Relaxed crystal structures

Sc11ZrO16 (I4/mmm), relaxed in r2SCAN:
{"group": "I4/mmm", "cell": {"a": 8.631, "c": 8.682}, "sites": [["Zr", "2a", 0, 0, 0], ["Sc", "2b", 0, 0, 0.5], ["Sc", "4c", 0, 0.5, 0], ["Sc", "16n", 0, 0.2492, 0.2501], ["O", "4e", 0, 0, 0.2572], ["O", "4d", 0, 0.5, 0.25], ["O", "8i", 0.2528, 0, 0], ["O", "8j", 0.2481, 0.5, 0], ["O", "8f", 0.25, 0.25, 0.25]]}

Y4Sc7ZrO16 (Pm), relaxed in r2SCAN:
{"group": "Pm", "cell": {"a": 10.415, "b": 6.255, "c": 10.281, "beta": 89.69}, "sites": [["Y", "1a", 0.1362, 0, 0.7445], ["Y", "1a", 0.385, 0, 0.25], ["Y", "1b", 0.1323, 0.5, 0.7451], ["Y", "1b", 0.3821, 0.5, 0.2455], ["Y", "2c", 0.6343, 0.2501, 0.7531], ["Y", "2c", 0.8712, 0.2496, 0.2567], ["Sc", "1a", 0.627, 0, 0.4339], ["Sc", "1a", 0.6289, 0, 0.0644], ["Sc", "1a", 0.8842, 0, 0.9271], ["Sc", "1a", 0.8848, 0, 0.5683], ["Sc", "1b", 0.6261, 0.5, 0.4332], ["Sc", "1b", 0.6298, 0.5, 0.0646], ["Sc", "1b", 0.8844, 0.5, 0.5677], ["Sc", "1b", 0.8842, 0.5, 0.9257], ["Sc", "2c", 0.125, 0.2499, 0.4257], ["Sc", "2c", 0.3824, 0.2507, 0.5713], ["Sc", "2c", 0.3827, 0.2499, 0.9369], ["Zr", "2c", 0.1182, 0.2667, 0.0774], ["O", "1a", 0.2509, 0, 0.5086], ["O", "1a", 0.2592, 0, 0.0079], ["O", "1a", 0.5236, 0, 0.8859], ["O", "1a", 0.5278, 0, 0.6172], ["O", "1a", 0.711, 0, 0.2495], ["O", "1a", 0.7903, 0, 0.7455], ["O", "1a", 0.9654, 0, 0.1138], ["O", "1a", 0.9814, 0, 0.3866], ["O", "1b", 0.2514, 0.5, 0.5061], ["O", "1b", 0.2778, 0.5, 0.0239], ["O", "1b", 0.5251, 0.5, 0.8856], ["O", "1b", 0.528, 0.5, 0.6172], ["O", "1b", 0.7103, 0.5, 0.2501], ["O", "1b", 0.7899, 0.5, 0.745], ["O", "1b", 0.9546, 0.5, 0.1158], ["O", "1b", 0.981, 0.5, 0.3867], ["O", "2c", 0.0271, 0.2447, 0.8789], ["O", "2c", 0.027, 0.2497, 0.6133], ["O", "2c", 0.2329, 0.2457, 0.2566], ["O", "2c", 0.2933, 0.2528, 0.7544], ["O", "2c", 0.4837, 0.2505, 0.3885], ["O", "2c", 0.4891, 0.2473, 0.1149], ["O", "2c", 0.7483, 0.2489, 0.9838], ["O", "2c", 0.7567, 0.25, 0.4959]]}

Sc3O4 (P2/c), relaxed in r2SCAN:
{"group": "P2/c", "cell": {"a": 5.375, "b": 6.215, "c": 5.423, "beta": 110.22}, "sites": [["Sc", "2e", 0, 0.6395, 0.25], ["Sc", "2f", 0.5, 0.8877, 0.25], ["Sc", "2f", 0.5, 0.3715, 0.25], ["O", "4g", 0.2789, 0.1383, -0.0048], ["O", "4g", 0.2572, 0.3848, 0.5107]]}

Sc6ZrTe9 (P-31m), relaxed in r2SCAN:
{"group": "P-31m", "cell": {"a": 7.174, "c": 10.079}, "sites": [["Zr", "1a", 0, 0, 0], ["Sc", "6k", 0.6633, 0, 0.3233], ["Te", "6k", 0.3359, 0, 0.1615], ["Te", "1b", 0, 0, 0.5], ["Te", "2d", "1/3", "2/3", 0.5]]}

Sc6ZrTe9 (P-31m), relaxed in PBEsol:
{"group": "P-31m", "cell": {"a": 7.048, "c": 9.903}, "sites": [["Zr", "1a", 0, 0, 0], ["Sc", "6k", 0.6655, 0, 0.3237], ["Te", "6k", 0.341, 0, 0.1573], ["Te", "1b", 0, 0, 0.5], ["Te", "2d", "1/3", "2/3", 0.5]]}

Sc11TiO16 (I4/mmm), relaxed in r2SCAN:
{"group": "I4/mmm", "cell": {"a": 8.589, "c": 8.612}, "sites": [["Ti", "2a", 0, 0, 0], ["Sc", "2b", 0, 0, 0.5], ["Sc", "4c", 0, 0.5, 0], ["Sc", "16n", 0, 0.2478, 0.2461], ["O", "4e", 0, 0, 0.2519], ["O", "4d", 0, 0.5, 0.25], ["O", "8i", 0.2469, 0, 0], ["O", "8j", 0.2483, 0.5, 0], ["O", "8f", 0.25, 0.25, 0.25]]}

Sc23VO32 (P4/mmm), relaxed in r2SCAN:
{"group": "P4/mmm", "cell": {"a": 8.619, "c": 8.601}, "sites": [["V", "1a", 0, 0, 0], ["Sc", "1b", 0, 0, 0.5], ["Sc", "1c", 0.5, 0.5, 0], ["Sc", "1d", 0.5, 0.5, 0.5], ["Sc", "2e", 0, 0.5, 0.5], ["Sc", "2f", 0, 0.5, 0], ["Sc", "8s", 0.2475, 0, 0.2449], ["Sc", "8t", 0.2497, 0.5, 0.2499], ["O", "2g", 0, 0, 0.2493], ["O", "2h", 0.5, 0.5, 0.2502], ["O", "4i", 0, 0.5, 0.2502], ["O", "4l", 0.2511, 0, 0], ["O", "4m", 0.2505, 0, 0.5], ["O", "4n", 0.25, 0.5, 0], ["O", "4o", 0.2501, 0.5, 0.5], ["O", "8r", 0.25, 0.25, 0.2487]]}

Cu2PtSc3O6 (P-3m1), relaxed in r2SCAN:
{"group": "P-3m1", "cell": {"a": 3.18, "c": 17.491}, "sites": [["Pt", "1a", 0, 0, 0], ["Sc", "1b", 0, 0, 0.5], ["Sc", "2d", "1/3", "2/3", 0.8267], ["Cu", "2d", "1/3", "2/3", 0.3367], ["O", "2c", 0, 0, 0.1153], ["O", "2d", "1/3", "2/3", 0.2325], ["O", "2d", "1/3", "2/3", 0.441]]}
